Relaxed structures: Fm-3m Au(100) on Fm-3m CaTe(100)

9 cells of Au(100) on 4 of CaTe(100), with [01-1] along [011]; the film is strained by +3.1% and +3.1% in the plane and −5.8% along its normal. The learned potential PET-MAD placed the film on the substrate, for up to three pairs of terminations. DFT then relaxed up to 6 Å on each side of the interface, with the rest of the substrate held and the rest of the film rigid, and the same atoms of each slab alone.

The interface (Au54Ca24Te24), relaxed in r2SCAN+rVV10:
102
Lattice="8.994 0 0 0 8.994 0 0 0 43.2" pbc="T T F"
Te 0.003 -0.001 7.425
Te 4.5 -0.001 7.425
Te 0.003 4.496 7.425
Te 4.5 4.496 7.425
Ca 2.253 2.248 7.59
Ca 6.75 2.248 7.59
Ca 2.253 6.745 7.59
Ca 6.75 6.745 7.59
Ca 0.007 0.003 10.63
Ca 4.504 0.003 10.63
Ca 0.007 4.5 10.63
Ca 4.504 4.5 10.63
Te 2.251 2.25 10.682
Te 6.748 2.25 10.682
Te 2.251 6.747 10.682
Te 6.748 6.747 10.682
Te 0 0 13.836
Te 4.497 0 13.836
Ca 2.248 2.248 13.836
Ca 6.745 2.248 13.836
Te 0 4.497 13.836
Te 4.497 4.497 13.836
Ca 2.248 6.745 13.836
Ca 6.745 6.745 13.836
Ca 0 0 17.015
Ca 4.497 0 17.015
Te 2.248 2.248 17.015
Te 6.745 2.248 17.015
Ca 0 4.497 17.015
Ca 4.497 4.497 17.015
Te 2.248 6.745 17.015
Te 6.745 6.745 17.015
Te 0 0 20.189
Te 4.498 -0.001 20.196
Ca 2.239 2.238 20.163
Ca 6.756 2.239 20.158
Te 0.002 4.497 20.196
Te 4.496 4.497 20.235
Ca 2.239 6.755 20.163
Ca 6.756 6.755 20.158
Te 2.252 2.243 23.33
Te 6.749 2.253 23.318
Te 6.75 6.741 23.318
Te 2.251 6.751 23.331
Ca 4.508 -0.001 23.408
Ca 8.99 0 23.426
Ca 0.006 4.497 23.407
Ca 4.498 4.497 23.47
Au 1.484 1.522 25.902
Au 7.441 1.517 25.899
Au 1.484 7.472 25.903
Au 7.441 7.48 25.9
Au 4.464 1.481 26.18
Au 1.447 4.499 26.186
Au 7.48 4.5 26.175
Au 4.463 7.517 26.181
Au 4.464 4.5 26.363
Au 8.962 0.002 27.773
Au 2.858 0.002 27.968
Au 6.07 0.003 27.965
Au 8.958 2.894 27.964
Au 8.958 6.104 27.966
Au 2.901 2.934 28.061
Au 6.029 2.935 28.058
Au 2.901 6.064 28.063
Au 6.029 6.064 28.059
Au 4.465 1.474 29.938
Au 1.438 4.499 29.938
Au 4.465 4.499 29.94
Au 7.489 4.499 29.938
Au 4.465 7.526 29.939
Au 1.438 1.475 29.954
Au 7.489 1.475 29.954
Au 1.438 7.524 29.955
Au 7.489 7.525 29.954
Au 2.965 0.003 31.882
Au 5.963 0.003 31.882
Au 8.961 0.003 31.882
Au 2.965 3.001 31.882
Au 5.963 3.001 31.882
Au 8.961 3.001 31.882
Au 2.965 5.998 31.882
Au 5.963 5.998 31.882
Au 8.961 5.998 31.882
Au 1.466 1.498 33.843
Au 4.464 1.498 33.843
Au 7.462 1.498 33.843
Au 1.466 4.496 33.843
Au 4.464 4.496 33.843
Au 7.462 4.496 33.843
Au 1.466 7.494 33.843
Au 4.464 7.494 33.843
Au 7.462 7.494 33.843
Au 2.968 0 35.761
Au 5.966 0 35.761
Au 8.964 0 35.761
Au 2.968 2.998 35.761
Au 5.966 2.998 35.761
Au 8.964 2.998 35.761
Au 2.968 5.996 35.761
Au 5.966 5.996 35.761
Au 8.964 5.996 35.761

The strained slab of Fm-3m Au(100) alone (Au54), relaxed in r2SCAN+rVV10:
54
Lattice="8.994 0 0 0 8.994 0 0 0 23.04" pbc="T T F"
Au 1.466 1.509 6.769
Au 4.463 1.505 6.769
Au 7.461 1.507 6.769
Au 1.465 4.505 6.769
Au 4.465 4.505 6.768
Au 7.461 4.504 6.769
Au 1.467 7.499 6.769
Au 4.463 7.502 6.769
Au 7.46 7.501 6.769
Au 2.963 0.007 8.641
Au 5.962 0.007 8.641
Au 8.961 0.007 8.638
Au 2.965 3.006 8.641
Au 5.961 3.005 8.641
Au 8.96 3.005 8.641
Au 2.965 6.002 8.642
Au 5.962 6.003 8.642
Au 8.959 6.003 8.641
Au 1.464 1.506 10.573
Au 4.462 1.506 10.573
Au 7.461 1.506 10.573
Au 1.464 4.504 10.573
Au 4.463 4.504 10.574
Au 7.46 4.504 10.573
Au 1.464 7.503 10.573
Au 4.462 7.503 10.573
Au 7.461 7.503 10.573
Au 2.963 0.007 12.499
Au 5.961 0.007 12.499
Au 8.959 0.007 12.499
Au 2.963 3.005 12.499
Au 5.961 3.005 12.499
Au 8.959 3.005 12.499
Au 2.963 6.003 12.499
Au 5.961 6.003 12.499
Au 8.959 6.003 12.499
Au 1.464 1.503 14.46
Au 4.462 1.503 14.46
Au 7.46 1.503 14.46
Au 1.464 4.501 14.46
Au 4.462 4.501 14.46
Au 7.46 4.501 14.46
Au 1.464 7.499 14.46
Au 4.462 7.499 14.46
Au 7.46 7.499 14.46
Au 2.966 0.005 16.378
Au 5.964 0.005 16.378
Au 8.962 0.005 16.378
Au 2.966 3.003 16.378
Au 5.964 3.003 16.378
Au 8.962 3.003 16.378
Au 2.966 6.001 16.378
Au 5.964 6.001 16.378
Au 8.962 6.001 16.378
